Relaxed crystal structures

ErNiO3 (P21/c), relaxed in r2SCAN+U:
{"group": "P2_1/n", "cell": {"a": 5.126, "b": 5.495, "c": 7.361, "beta": 90.17}, "sites": [["Er", "4e", 0.9785, 0.0769, 0.2505], ["Ni", "2b", 0.5, 0, 0], ["Ni", "2c", 0.5, 0, 0.5], ["O", "4e", 0.1073, 0.4665, 0.2437], ["O", "4e", 0.6984, 0.3117, 0.0519], ["O", "4e", 0.1838, 0.2039, 0.9448]]}

BaNi3O6 (P-31m), relaxed in r2SCAN+U:
{"group": "P-31m", "cell": {"a": 4.908, "c": 6.15}, "sites": [["Ba", "1b", 0, 0, 0.5], ["Ni", "1a", 0, 0, 0], ["Ni", "2c", "1/3", "2/3", 0], ["O", "6k", 0.3576, 0, 0.1643]]}
